Relaxed structures: P63/mmc ScAl3C3(0001) on Fd-3m MgAl2O4(111)

6 cells of ScAl3C3(0001) on 2 of MgAl2O4(111), with [01-10] along [1-10]; the film is strained by −1.5% and −1.5% in the plane and +0.8% along its normal. The learned potential PET-MAD placed the film on the substrate, for up to three pairs of terminations. DFT then relaxed up to 6 Å on each side of the interface, with the rest of the substrate held and the rest of the film rigid, and the same atoms of each slab alone.

The interface (86 Al, 54 C, 16 Mg, 64 O and 18 Sc atoms), relaxed in r2SCAN+rVV10:
238
Lattice="-2.8502 4.9368 0 -8.5507 -4.9368 0 0 0 57.6" pbc="T T F"
Al -5.713 3.282 7.043
Mg -5.799 -3.348 7.422
Mg -2.748 1.707 7.496
O -4.177 -2.411 7.843
O -2.879 -0.136 7.825
O -4.407 2.514 7.831
O -7.181 -2.414 8.123
O -8.531 -0.075 8.126
O -9.865 -2.407 8.168
O -5.688 0.008 8.159
O -2.866 4.926 8.152
Al -8.509 -3.26 9.023
Al -9.927 -0.804 9.022
Al -7.168 -0.848 8.992
Al -4.369 -0.79 9.129
Al -5.72 1.55 9.131
Al -1.313 -0.759 9.156
O -2.849 -1.643 9.918
O -8.523 -1.63 10.101
O -4.382 0.762 10.201
O -7.317 -4.224 10.25
O -5.647 -1.461 10.262
O -1.308 0.702 10.257
O -6.938 0.78 10.265
O -2.896 3.453 10.257
Mg -5.743 -3.316 10.831
Mg -2.808 1.669 10.88
Al -8.542 -4.932 11.433
Al -5.72 -0.011 11.453
Mg -2.849 -1.645 11.946
Mg -8.552 -1.647 11.994
O -8.551 -3.468 12.675
O -10.129 -0.734 12.675
O -6.972 -0.734 12.675
O -4.429 -0.734 12.675
O -1.272 -0.734 12.675
O -5.7 1.469 12.675
O -5.7 -3.291 12.8
O -2.85 1.646 12.8
Al -7.126 -4.114 13.776
Al -5.7 -1.646 13.776
Al -7.126 0.823 13.776
Al -4.275 0.823 13.776
Al -1.425 0.823 13.776
Al -2.85 3.291 13.776
O -5.7 0 14.752
O 0 0 14.752
O -6.972 -2.557 14.877
O -4.429 -2.557 14.877
O -8.551 0.177 14.877
O -2.85 0.177 14.877
O -4.122 2.38 14.877
O -1.578 2.38 14.877
Mg -8.551 -1.646 15.521
Mg -2.85 -1.646 15.521
Al -5.7 -3.291 16.103
Al -2.85 1.646 16.103
Mg -5.7 0 16.685
Mg 0 0 16.685
O -6.972 -4.026 17.329
O -5.701 -1.823 17.329
O -7.279 0.911 17.329
O -4.122 0.911 17.329
O -1.578 0.911 17.329
O -2.85 3.114 17.329
O -8.551 -1.646 17.454
O -2.85 -1.646 17.454
Al -7.126 -2.468 18.43
Al -4.275 -2.468 18.43
Al -8.551 0 18.43
Al -2.85 0 18.43
Al -4.275 2.468 18.43
Al -1.425 2.468 18.43
O -5.7 -3.291 19.406
O -2.85 1.646 19.406
O -8.551 -3.114 19.532
O -9.823 -0.911 19.532
O -7.279 -0.911 19.532
O -4.122 -0.911 19.532
O -1.578 -0.911 19.532
O -5.7 1.822 19.532
Mg -5.691 0.011 20.196
Mg -2.859 4.93 20.198
Al -5.683 3.27 20.746
Al -8.557 -1.643 20.761
Mg -5.732 -3.25 21.196
Mg -2.829 1.663 21.374
O -2.875 -0.211 21.917
O -7.252 -2.355 22.019
O -9.81 -2.268 22
O -4.441 2.557 22.001
O -7.032 2.476 22.067
O -8.545 -4.878 22.159
O -8.536 -0.016 22.181
O -5.72 -0.013 22.166
Al -4.264 -0.809 23.033
Al -8.634 -3.238 23.143
Al -1.456 -0.762 23.094
Al -7.067 -0.853 23.204
Al -5.572 1.617 23.214
Al -10.027 -0.814 23.265
Mg -8.459 1.482 23.599
O -8.492 -1.628 24.137
O -2.861 -1.628 24.067
O -1.473 0.881 24.061
O -5.65 -1.646 24.194
O -4.295 0.672 24.158
O -2.945 3.542 24.231
O -7.327 -4.06 24.295
O -6.893 0.727 24.335
Mg -2.984 1.789 25.066
Sc -3.915 -0.981 25.779
Sc -0.476 0.178 25.759
Sc -6.91 -2.526 25.856
Al -6.74 0.725 26.153
C -2.834 0.56 26.969
C -5.818 -0.884 27.107
C -8.535 0.769 27.073
C -5.875 2.289 27.12
C -8.505 -2.76 27.271
C -2.868 3.893 27.467
Al -1.966 -1.08 27.829
Al -4.715 0.768 27.822
Al -1.901 2.202 27.761
Al -4.87 -2.571 27.933
Al -7.781 -0.939 27.87
Al -10.319 0.569 27.927
Al -2.886 3.881 29.633
Al -8.585 -2.701 29.756
C -7.615 -4.334 29.93
C -4.822 -2.617 29.919
C -7.666 -1.004 29.888
Al -5.769 -0.959 29.908
C -1.956 -1.026 29.891
C -4.779 0.661 29.866
C -1.925 2.245 29.898
Al -5.763 2.29 29.934
Al -2.87 0.627 29.972
Al -8.588 0.65 30.053
Al -7.644 -4.3 31.92
Al -4.793 -2.654 31.92
Al -7.644 -1.008 31.92
Al -1.943 -1.008 31.92
Al -4.793 0.637 31.92
Al -1.943 2.283 31.92
C -8.593 -2.653 32.644
C -5.743 -1.008 32.644
C -8.593 0.638 32.644
C -2.893 0.638 32.644
C -5.743 2.284 32.644
C -2.893 3.929 32.644
Sc -6.693 -2.654 34.103
Sc -9.543 -1.008 34.103
Sc -3.842 -1.008 34.103
Sc -6.693 0.638 34.103
Sc -0.992 0.638 34.103
Sc -3.842 2.283 34.103
C -7.642 -4.299 35.563
C -4.792 -2.653 35.563
C -7.642 -1.008 35.563
C -1.942 -1.008 35.563
C -4.792 0.638 35.563
C -1.942 2.284 35.563
Al -8.591 -2.654 36.286
Al -5.741 -1.008 36.286
Al -8.591 0.638 36.286
Al -2.891 0.638 36.286
Al -5.741 2.283 36.286
Al -2.891 3.929 36.286
Al -7.643 -4.3 38.308
C -8.593 -2.654 38.308
Al -4.793 -2.655 38.308
Al -7.643 -1.009 38.308
C -5.743 -1.008 38.308
Al -1.942 -1.009 38.308
C -8.593 0.637 38.308
Al -4.793 0.637 38.308
C -2.892 0.637 38.308
C -5.743 2.283 38.308
Al -1.942 2.282 38.308
C -2.892 3.928 38.308
Al -8.591 -2.654 40.33
Al -5.741 -1.008 40.33
Al -8.591 0.637 40.33
Al -2.891 0.637 40.33
Al -5.741 2.283 40.33
Al -2.891 3.928 40.33
C -7.643 -4.3 41.053
C -4.793 -2.655 41.053
C -7.643 -1.009 41.053
C -1.942 -1.009 41.053
C -4.793 0.636 41.053
C -1.942 2.282 41.053
Sc -6.692 -2.654 42.514
Sc -9.542 -1.008 42.514
Sc -3.842 -1.008 42.514
Sc -6.692 0.638 42.514
Sc -0.991 0.638 42.514
Sc -3.842 2.283 42.514
C -8.594 -2.654 43.974
C -5.743 -1.008 43.974
C -8.594 0.638 43.974
C -2.893 0.638 43.974
C -5.743 2.283 43.974
C -2.893 3.929 43.974
Al -7.643 -4.298 44.698
Al -4.793 -2.652 44.698
Al -7.643 -1.007 44.698
Al -1.943 -1.007 44.698
Al -4.793 0.639 44.698
Al -1.943 2.285 44.698
C -7.649 -1.001 46.674
Al -8.599 0.646 46.716
C -4.799 0.644 46.674
Al -5.749 2.292 46.716
C -1.949 2.29 46.674
Al -2.898 3.938 46.716
C -7.64 -4.307 46.771
Al -8.59 -2.662 46.786
C -4.79 -2.662 46.771
Al -5.74 -1.016 46.786
C -1.939 -1.016 46.771
Al -2.889 0.629 46.786
Al -7.614 -1.064 48.644
Al -4.764 0.581 48.644
Al -1.913 2.227 48.644
Al -7.688 -4.226 48.922
Al -4.838 -2.58 48.922
Al -1.988 -0.935 48.922
C -8.645 -2.569 49.267
C -5.795 -0.923 49.267
C -2.945 0.722 49.267
C -8.542 0.545 49.574
C -5.692 2.191 49.574
C -2.842 3.837 49.574
Sc -9.456 -1.164 50.593
Sc -6.606 0.482 50.593
Sc -3.755 2.127 50.593

The strained slab of P63/mmc ScAl3C3(0001) alone (54 Al, 54 C and 18 Sc atoms), relaxed in r2SCAN+rVV10:
126
Lattice="-2.8502 4.9368 0 -8.5507 -4.9368 0 0 0 38.4" pbc="T T F"
Sc -3.784 -1.082 6.907
Sc -6.576 -2.8 6.957
Sc -0.9 0.477 6.957
C -8.527 -2.74 7.919
C -5.684 -1.086 7.965
C -2.83 0.562 7.965
C -5.764 2.347 8.063
C -8.613 0.711 8.277
C -2.921 3.997 8.277
Al -7.672 -0.95 8.634
Al -4.833 0.736 8.633
Al -1.954 2.351 8.634
Al -7.596 -4.351 8.88
Al -7.532 2.218 8.854
Al -4.768 3.814 8.854
Al -8.571 0.633 10.704
C -4.775 0.635 10.747
Al -2.875 3.922 10.704
C -4.767 -2.649 10.844
C -7.621 -1.02 10.757
Al -5.726 -1.01 10.79
C -1.935 -1.014 10.844
Al -2.874 0.637 10.79
C -1.918 2.272 10.757
C -7.628 -4.296 10.858
Al -8.576 -2.653 10.858
Al -5.721 2.274 10.897
Al -7.624 -4.302 12.829
Al -4.774 -2.656 12.829
Al -7.624 -1.011 12.829
Al -1.924 -1.011 12.829
Al -4.774 0.635 12.829
Al -1.924 2.28 12.829
C -8.574 -2.655 13.552
C -5.724 -1.01 13.552
C -8.574 0.636 13.552
C -2.873 0.636 13.552
C -5.724 2.281 13.552
C -2.873 3.927 13.552
Sc -6.673 -2.656 15.012
Sc -9.524 -1.01 15.012
Sc -3.823 -1.01 15.012
Sc -6.673 0.635 15.012
Sc -0.973 0.635 15.012
Sc -3.823 2.281 15.012
C -7.623 -4.301 16.471
C -4.773 -2.656 16.471
C -7.623 -1.01 16.471
C -1.923 -1.01 16.471
C -4.773 0.636 16.471
C -1.923 2.281 16.471
Al -8.572 -2.656 17.195
Al -5.722 -1.01 17.195
Al -8.572 0.635 17.195
Al -2.872 0.635 17.195
Al -5.722 2.281 17.195
Al -2.872 3.926 17.195
Al -7.624 -4.302 19.217
C -8.574 -2.656 19.216
Al -4.774 -2.657 19.217
Al -7.624 -1.011 19.217
C -5.723 -1.011 19.216
Al -1.923 -1.011 19.217
C -8.574 0.635 19.216
Al -4.774 0.634 19.217
C -2.873 0.635 19.216
C -5.723 2.28 19.216
Al -1.923 2.28 19.217
C -2.873 3.926 19.216
Al -8.572 -2.656 21.239
Al -5.722 -1.011 21.239
Al -8.572 0.635 21.239
Al -2.872 0.635 21.239
Al -5.722 2.28 21.239
Al -2.872 3.926 21.239
C -7.624 -4.303 21.961
C -4.774 -2.657 21.961
C -7.624 -1.011 21.961
C -1.923 -1.011 21.961
C -4.773 0.634 21.961
C -1.923 2.28 21.961
Sc -6.673 -2.656 23.423
Sc -9.523 -1.01 23.423
Sc -3.822 -1.01 23.423
Sc -6.673 0.635 23.423
Sc -0.972 0.635 23.423
Sc -3.822 2.281 23.423
C -8.574 -2.656 24.883
C -5.724 -1.01 24.883
C -8.574 0.635 24.883
C -2.874 0.635 24.883
C -5.724 2.281 24.883
C -2.874 3.926 24.883
Al -7.624 -4.3 25.607
Al -4.774 -2.654 25.607
Al -7.624 -1.009 25.607
Al -1.924 -1.009 25.607
Al -4.774 0.637 25.607
Al -1.924 2.282 25.607
C -7.63 -1.004 27.583
Al -8.58 0.644 27.625
C -4.78 0.642 27.583
Al -5.729 2.29 27.625
C -1.929 2.288 27.583
Al -2.879 3.935 27.625
C -7.62 -4.309 27.68
Al -8.571 -2.664 27.694
C -4.77 -2.664 27.68
Al -5.721 -1.019 27.694
C -1.92 -1.018 27.68
Al -2.87 0.627 27.694
Al -7.595 -1.067 29.553
Al -4.744 0.579 29.553
Al -1.894 2.224 29.553
Al -7.669 -4.228 29.83
Al -4.819 -2.583 29.83
Al -1.968 -0.937 29.83
C -8.626 -2.571 30.176
C -5.776 -0.926 30.176
C -2.926 0.72 30.176
C -8.523 0.543 30.483
C -5.673 2.189 30.483
C -2.822 3.834 30.483
Sc -9.437 -1.166 31.502
Sc -6.586 0.48 31.502
Sc -3.736 2.125 31.502
